Relaxed structures: F-43m CdS(110) on R-3 BaSnF6(01-12)

3 cells of CdS(110) on 2 of BaSnF6(01-12), with [1-1-2] along [2-1-10]; the film is strained by +2.0% and −3.9% in the plane and +0.9% along its normal. The learned potential PET-MAD placed the film on the substrate, for up to three pairs of terminations. DFT then relaxed up to 6 Å on each side of the interface, with the rest of the substrate held and the rest of the film rigid, and the same atoms of each slab alone.

The interface (12 Ba, 33 Cd, 72 F, 33 S and 12 Sn atoms), relaxed in r2SCAN+rVV10:
162
Lattice="0 7.32 0 -9.7594 0 0 0 0 56" pbc="T T F"
F -6.445 6.936 7.202
F -1.565 6.936 7.202
F -9.527 1.645 8.195
F -4.647 1.645 8.195
F -9.081 5.898 8.466
F -4.201 5.898 8.466
Sn -5.532 7.311 8.846
Sn -0.653 7.311 8.846
Ba -7.923 3.636 9.146
Ba -3.043 3.636 9.146
F -7.045 1.141 9.514
F -2.166 1.141 9.514
F -6.557 5.864 9.829
F -1.677 5.864 9.829
F -5.565 3.308 10.4
F -0.685 3.308 10.4
F -9.675 0.346 10.673
F -4.796 0.346 10.673
F -8.815 5.145 11.368
F -3.935 5.145 11.368
F -8.221 2.564 11.698
F -3.341 2.564 11.698
Ba -7.311 7.314 12.118
Ba -2.431 7.314 12.118
Sn -4.896 3.664 12.238
Sn -0.016 3.664 12.238
F -6.475 4.735 12.72
F -1.595 4.735 12.72
F -5.834 2.158 13.089
F -0.954 2.158 13.089
F -4.951 6.905 13.572
F -0.071 6.905 13.572
F -9.083 4.075 14.03
F -4.203 4.075 14.03
F -8.2 1.502 14.513
F -3.32 1.502 14.513
F -7.577 6.233 14.872
F -2.698 6.233 14.872
Sn -9.151 0 15.385
Sn -4.272 0 15.385
Ba -6.712 3.66 15.385
Ba -1.832 3.66 15.385
F -5.846 1.087 15.898
F -0.966 1.087 15.898
F -5.223 5.818 16.258
F -0.343 5.818 16.258
F -9.22 3.245 16.741
F -4.34 3.245 16.741
F -8.472 0.415 17.199
F -3.593 0.415 17.199
F -7.589 5.162 17.682
F -2.71 5.162 17.682
F -6.967 2.573 18.041
F -2.087 2.573 18.041
Ba -6.101 0 18.554
Ba -1.221 0 18.554
Sn -8.541 3.66 18.554
Sn -3.661 3.66 18.554
F -5.235 4.747 19.067
F -0.355 4.747 19.067
F -9.492 2.158 19.427
F -4.612 2.158 19.427
F -8.609 6.905 19.91
F -3.729 6.905 19.91
F -7.862 4.075 20.368
F -2.982 4.075 20.368
F -2.108 1.517 20.835
F -6.967 1.496 20.874
F -6.345 6.232 21.22
F -1.482 6.244 21.223
Sn -3.055 0.017 21.692
Sn -7.916 7.312 21.717
Ba -5.477 3.66 21.783
Ba -0.636 3.662 21.78
F -9.487 1.088 22.214
F -4.605 1.106 22.244
F -8.891 5.814 22.553
F -3.981 5.843 22.586
F -7.995 3.199 23.141
F -3.078 3.322 23.233
F -7.25 0.356 23.547
F -2.342 0.457 23.468
F -6.351 5.132 24.07
F -1.535 5.168 24.155
F -5.803 2.537 24.494
F -0.826 2.612 24.52
Ba -0.088 0.006 24.761
Ba -4.729 7.285 24.876
Sn -7.357 3.665 24.957
Sn -2.417 3.665 25.09
F -8.901 4.801 25.248
F -4.062 4.732 25.528
F -3.355 2.031 25.595
F -8.215 2.097 25.856
F -2.266 6.954 26.162
F -6.585 4.167 26.71
S -1.999 3.9 27.57
S -8.731 6.586 27.721
S -5.333 1.289 27.764
Cd -4.574 3.653 27.802
Cd -7.752 1.488 28.124
Cd -1.43 6.321 28.056
Cd -7.834 5.329 29.658
Cd -1.363 2.672 29.805
S -5.316 5.111 29.76
Cd -4.698 0.242 29.913
S -8.644 2.93 29.915
S -2.18 0.325 29.999
Cd -7.923 1.554 31.928
S -5.403 1.556 31.949
Cd -4.661 3.978 31.918
S -2.124 3.968 31.871
S -8.558 6.432 31.884
Cd -1.308 6.36 31.997
Cd -4.638 0.336 34.006
S -2.111 0.346 34.005
S -8.617 2.786 34.005
Cd -1.385 2.776 34.006
Cd -7.891 5.216 34.006
S -5.364 5.226 34.005
Cd -7.891 1.556 36.097
S -5.364 1.566 36.097
Cd -4.638 3.996 36.097
S -2.111 4.006 36.097
S -8.617 6.446 36.097
Cd -1.385 6.436 36.097
Cd -4.638 0.336 38.189
S -2.111 0.346 38.188
S -8.617 2.786 38.188
Cd -1.385 2.776 38.189
Cd -7.891 5.216 38.189
S -5.364 5.226 38.188
Cd -7.891 1.556 40.281
S -5.364 1.566 40.28
Cd -4.638 3.996 40.281
S -2.111 4.006 40.28
S -8.617 6.446 40.28
Cd -1.385 6.436 40.281
Cd -4.638 0.336 42.373
S -2.111 0.346 42.372
S -8.617 2.786 42.372
Cd -1.385 2.776 42.373
Cd -7.891 5.216 42.373
S -5.364 5.226 42.372
Cd -7.877 1.507 44.403
Cd -4.624 3.947 44.403
Cd -1.371 6.387 44.403
S -5.35 1.522 44.495
S -2.097 3.962 44.495
S -8.603 6.402 44.495
S -2.105 0.331 46.48
S -8.611 2.771 46.48
S -5.358 5.211 46.48
Cd -4.62 0.319 46.66
Cd -1.367 2.759 46.66
Cd -7.873 5.199 46.66
Cd -7.694 1.157 48.117
Cd -4.441 3.597 48.117
Cd -1.188 6.037 48.117
S -5.342 1.427 48.785
S -2.089 3.867 48.785
S -8.595 6.307 48.785

The strained slab of F-43m CdS(110) alone (33 Cd and 33 S atoms), relaxed in r2SCAN+rVV10:
66
Lattice="0 7.32 0 -9.7594 0 0 0 0 34.56" pbc="T T F"
S -5.336 1.415 6.686
S -2.084 3.856 6.686
S -8.59 6.297 6.686
Cd -7.687 1.145 7.358
Cd -4.434 3.583 7.358
Cd -1.181 6.025 7.358
Cd -4.612 0.313 8.811
Cd -1.358 2.752 8.81
Cd -7.865 5.192 8.81
S -2.097 0.324 8.991
S -8.604 2.763 8.991
S -5.351 5.204 8.99
S -5.343 1.518 10.975
S -2.09 3.958 10.974
S -8.596 6.398 10.975
Cd -7.87 1.498 11.065
Cd -4.617 3.939 11.065
Cd -1.363 6.378 11.065
Cd -4.625 0.335 13.095
S -2.098 0.345 13.094
S -8.604 2.785 13.094
Cd -1.371 2.775 13.095
Cd -7.878 5.215 13.095
S -5.351 5.225 13.094
Cd -7.878 1.555 15.187
S -5.351 1.565 15.186
Cd -4.625 3.995 15.187
S -2.098 4.005 15.186
S -8.604 6.445 15.186
Cd -1.371 6.435 15.187
Cd -4.625 0.335 17.279
S -2.098 0.345 17.278
S -8.604 2.785 17.278
Cd -1.371 2.775 17.279
Cd -7.878 5.215 17.279
S -5.351 5.225 17.278
Cd -7.878 1.555 19.371
S -5.351 1.565 19.37
Cd -4.625 3.995 19.371
S -2.098 4.005 19.37
S -8.604 6.445 19.37
Cd -1.371 6.435 19.371
Cd -4.625 0.335 21.462
S -2.098 0.345 21.461
S -8.604 2.785 21.461
Cd -1.371 2.775 21.462
Cd -7.878 5.215 21.462
S -5.351 5.225 21.461
Cd -7.864 1.505 23.492
Cd -4.611 3.945 23.492
Cd -1.358 6.385 23.492
S -5.337 1.521 23.585
S -2.084 3.961 23.585
S -8.59 6.401 23.585
S -2.091 0.329 25.569
S -8.598 2.769 25.569
S -5.345 5.21 25.569
Cd -4.607 0.317 25.749
Cd -1.354 2.757 25.749
Cd -7.86 5.197 25.749
Cd -7.681 1.155 27.207
Cd -4.428 3.595 27.207
Cd -1.174 6.035 27.207
S -5.329 1.425 27.874
S -2.075 3.865 27.874
S -8.582 6.305 27.874
